Relaxed surfaces of Mg2Cd3Se5 (I-4m2)

Miller indices refer to the conventional cell with roughly a = 4.3 Å, c = 30.7 Å. A slab's termination, or an adsorbate's site, needn't be the most stable one. Unless it was free, the lattice is the bulk crystal's, which may come from another functional.

A (1 1 10) slab (15 Cd, 10 Mg and 25 Se atoms), relaxed in r2SCAN+rVV10:
50
Lattice="6.0425 0 0 0 21.2976 0 0 0 23.0416" pbc="T T F"
Se 4.561 14.758 7.029
Se 4.492 19.097 7.013
Se 4.553 6.261 7.066
Se 4.446 2.118 7.166
Se 4.452 10.603 7.172
Mg 5.756 4.168 7.725
Mg 5.758 12.664 7.701
Cd 5.723 16.949 7.71
Cd 5.699 21.251 7.741
Cd 5.711 8.448 7.756
Mg 3.109 2.052 9.33
Cd 3.183 6.301 9.303
Mg 3.126 10.543 9.344
Se 1.626 12.63 9.342
Cd 3.177 14.785 9.256
Cd 3.188 19.115 9.292
Se 1.621 4.148 9.372
Se 1.654 16.952 9.396
Se 1.618 21.256 9.445
Se 1.632 8.452 9.465
Se 4.601 1.975 11.463
Cd 0.078 4.154 11.521
Mg 0.111 8.399 11.526
Se 4.615 10.474 11.482
Cd 0.107 12.648 11.508
Se 4.603 14.803 11.521
Cd 0.107 16.957 11.534
Mg 0.111 21.207 11.516
Se 4.601 6.333 11.579
Se 4.615 19.132 11.56
Se 1.618 8.35 13.597
Se 1.654 12.654 13.646
Se 1.632 21.154 13.577
Cd 3.183 2.007 13.739
Se 1.621 4.16 13.67
Mg 3.109 6.256 13.712
Cd 3.188 10.49 13.749
Se 1.626 16.976 13.699
Mg 3.126 19.063 13.698
Cd 3.177 14.821 13.786
Mg 5.756 4.14 15.316
Cd 5.699 8.355 15.3
Cd 5.723 12.657 15.332
Mg 5.758 16.942 15.341
Cd 5.711 21.158 15.286
Se 4.446 6.19 15.876
Se 4.452 19.003 15.869
Se 4.553 2.047 15.975
Se 4.492 10.509 16.028
Se 4.561 14.848 16.013

A (100) slab (15 Cd, 10 Mg and 25 Se atoms), relaxed in r2SCAN+rVV10:
50
Lattice="4.2727 0 0 0 30.0259 0 0 0 22.9253" pbc="T T F"
Se 2.136 7.609 6.974
Se 2.136 13.496 6.976
Se 2.136 19.389 6.971
Se 2.136 1.597 7.089
Se 2.136 25.618 7.086
Mg 0 12.354 7.588
Mg 0 18.242 7.572
Cd 0 0.324 7.728
Cd 0 6.363 7.686
Cd 0 24.336 7.708
Cd 2.136 8.963 9.224
Cd 2.136 14.862 9.22
Cd 2.136 20.749 9.212
Mg 2.136 2.919 9.266
Se 0 4.36 9.33
Se 0 10.532 9.339
Se 0 16.43 9.333
Se 0 22.316 9.33
Mg 2.136 26.9 9.288
Se 0 28.34 9.364
Se 2.136 1.52 11.463
Cd 0 5.925 11.463
Se 2.136 7.494 11.463
Mg 0 11.962 11.463
Se 2.136 13.4 11.463
Mg 0 17.852 11.463
Se 2.136 19.295 11.463
Cd 0 23.873 11.463
Se 2.136 25.47 11.463
Cd 0 29.95 11.463
Se 0 4.36 13.595
Se 0 10.532 13.586
Se 0 16.43 13.593
Se 0 22.316 13.596
Mg 2.136 26.9 13.637
Se 0 28.34 13.561
Mg 2.136 2.919 13.66
Cd 2.136 8.963 13.701
Cd 2.136 14.862 13.706
Cd 2.136 20.749 13.714
Cd 0 0.324 15.197
Cd 0 6.363 15.239
Cd 0 24.336 15.217
Mg 0 12.354 15.338
Mg 0 18.242 15.353
Se 2.136 1.597 15.836
Se 2.136 25.618 15.839
Se 2.136 13.496 15.949
Se 2.136 7.609 15.952
Se 2.136 19.389 15.955

A (001) slab (6 Cd, 4 Mg and 10 Se atoms), relaxed in r2SCAN+rVV10 with the first 10 atoms held:
20
Lattice="6.0425 0 0 0 6.0425 0 0 0 29.393" pbc="T T F"
Se 4.532 1.511 11.841
Se 1.511 4.532 11.841
Mg 0 0 13.265
Mg 3.021 3.021 13.265
Se 1.511 1.511 14.688
Se 4.532 4.532 14.688
Cd 3.021 0 16.244
Cd 0 3.021 16.244
Se 4.532 1.511 17.801
Se 1.511 4.532 17.801
Cd 0 0 8.503
Se 1.727 1.727 8.672
Se 4.316 4.316 8.672
Cd 3.021 0 10.265
Cd 0 3.021 10.265
Mg 0 0 19.239
Mg 3.021 3.021 19.239
Se 1.72 1.301 20.699
Se 4.322 4.741 20.699
Cd 0 3.021 20.908

A (101) slab (9 Cd, 6 Mg and 15 Se atoms), relaxed in r2SCAN+rVV10 with the first 10 atoms held:
30
Lattice="4.2727 0 0 -2.1363 15.1642 0 0 0 26.4498" pbc="T T F"
Cd 2.136 14.562 11.42
Se 2.136 0.939 11.639
Cd 0 5.297 12.259
Se 2.136 6.83 12.478
Mg 0 11.311 13.115
Se 2.136 12.721 13.316
Mg 2.136 2.047 13.955
Se 0 3.456 14.155
Cd 2.136 8.061 14.811
Se 0 9.601 15.03
Se 2.136 1.786 7.304
Cd 0 0.492 7.759
Se 2.136 7.631 8.002
Cd 0 6.29 8.536
Se 2.136 13.315 8.924
Mg 0 12.091 9.409
Mg 2.136 2.691 9.722
Se 0 4.085 9.89
Cd 2.136 8.525 10.482
Se 0 10.094 10.822
Se 2.136 0.27 15.752
Cd 2.136 13.835 15.835
Cd 0 4.591 16.642
Se 2.136 6.135 16.614
Mg 0 10.811 17.457
Se 2.136 12.16 17.725
Mg 2.136 1.766 17.794
Cd 2.136 7.932 18.528
Se 0 2.824 18.556
Se 0 9.043 19.336
